Relaxed structures: SnSiTe3

Biaxial strain was applied to SnSiTe3 in the (0001) plane. Positive strain is tensile. Indices refer to the conventional cell of the ordered crystal (P-31m). The atoms and the rest of the lattice relaxed, so that the only stress is the imposed one.

SnSiTe3 (P-31m), relaxed in r2SCAN+rVV10 (VASP):
{"group": "P-31m", "cell": {"a": 7.115, "c": 7.21}, "sites": [["Si", "2e", 0, 0, 0.1613], ["Sn", "2c", "1/3", "2/3", 0], ["Te", "6k", 0, 0.3347, 0.2738]]}

SnSiTe3 (P-31m), relaxed in rev-vdW-DF2 (VASP):
{"group": "P-31m", "cell": {"a": 7.155, "c": 7.04}, "sites": [["Si", "2e", 0, 0, 0.1665], ["Sn", "2c", "1/3", "2/3", 0], ["Te", "6k", 0, 0.3357, 0.2848]]}

SnSiTe3 (P-31m), -1.5% biaxial strain in the (0001) plane, relaxed in r2SCAN+rVV10 (VASP):
{"group": "P-31m", "cell": {"a": 7.007, "c": 7.306}, "sites": [["Si", "2e", 0, 0, 0.1595], ["Sn", "2c", "1/3", "2/3", 0], ["Te", "6k", 0, 0.3376, 0.2736]]}

SnSiTe3 (P-31m), -1.5% biaxial strain in the (0001) plane, relaxed in rev-vdW-DF2 (VASP):
{"group": "P-31m", "cell": {"a": 7.048, "c": 7.128}, "sites": [["Si", "2e", 0, 0, 0.1647], ["Sn", "2c", "1/3", "2/3", 0], ["Te", "6k", 0, 0.3386, 0.2846]]}

SnSiTe3 (P-31m), -0.75% biaxial strain in the (0001) plane, relaxed in r2SCAN+rVV10 (VASP):
{"group": "P-31m", "cell": {"a": 7.061, "c": 7.261}, "sites": [["Si", "2e", 0, 0, 0.1603], ["Sn", "2c", "1/3", "2/3", 0], ["Te", "6k", 0, 0.3361, 0.2736]]}

SnSiTe3 (P-31m), -0.75% biaxial strain in the (0001) plane, relaxed in rev-vdW-DF2 (VASP):
{"group": "P-31m", "cell": {"a": 7.102, "c": 7.08}, "sites": [["Si", "2e", 0, 0, 0.1657], ["Sn", "2c", "1/3", "2/3", 0], ["Te", "6k", 0, 0.3371, 0.2848]]}

SnSiTe3 (P-31m), +0.75% biaxial strain in the (0001) plane, relaxed in r2SCAN+rVV10 (VASP):
{"group": "P-31m", "cell": {"a": 7.168, "c": 7.159}, "sites": [["Si", "2e", 0, 0, 0.1624], ["Sn", "2c", "1/3", "2/3", 0], ["Te", "6k", 0, 0.3333, 0.2742]]}

SnSiTe3 (P-31m), +0.75% biaxial strain in the (0001) plane, relaxed in rev-vdW-DF2 (VASP):
{"group": "P-31m", "cell": {"a": 7.209, "c": 6.992}, "sites": [["Si", "2e", 0, 0, 0.1675], ["Sn", "2c", "1/3", "2/3", 0], ["Te", "6k", 0, 0.3342, 0.285]]}

SnSiTe3 (P-31m), +1.5% biaxial strain in the (0001) plane, relaxed in r2SCAN+rVV10 (VASP):
{"group": "P-31m", "cell": {"a": 7.221, "c": 7.108}, "sites": [["Si", "2e", 0, 0, 0.1634], ["Sn", "2c", "1/3", "2/3", 0], ["Te", "6k", 0, 0.332, 0.2746]]}

SnSiTe3 (P-31m), +1.5% biaxial strain in the (0001) plane, relaxed in rev-vdW-DF2 (VASP):
{"group": "P-31m", "cell": {"a": 7.263, "c": 6.948}, "sites": [["Si", "2e", 0, 0, 0.1685], ["Sn", "2c", "1/3", "2/3", 0], ["Te", "6k", 0, 0.333, 0.2852]]}

SnSiTe3 (P-31m), +1.5% biaxial strain in the (0001) plane, other dimensions held, relaxed in r2SCAN+rVV10 (VASP):
{"group": "P-31m", "cell": {"a": 7.221, "c": 7.211}, "sites": [["Si", "2e", 0, 0, 0.1613], ["Sn", "2c", "1/3", "2/3", 0], ["Te", "6k", 0, 0.3318, 0.2712]]}

SnSiTe3 (P-31m), +1.5% biaxial strain in the (0001) plane, other dimensions held, relaxed in rev-vdW-DF2 (VASP):
{"group": "P-31m", "cell": {"a": 7.263, "c": 7.036}, "sites": [["Si", "2e", 0, 0, 0.1666], ["Sn", "2c", "1/3", "2/3", 0], ["Te", "6k", 0, 0.3327, 0.2823]]}
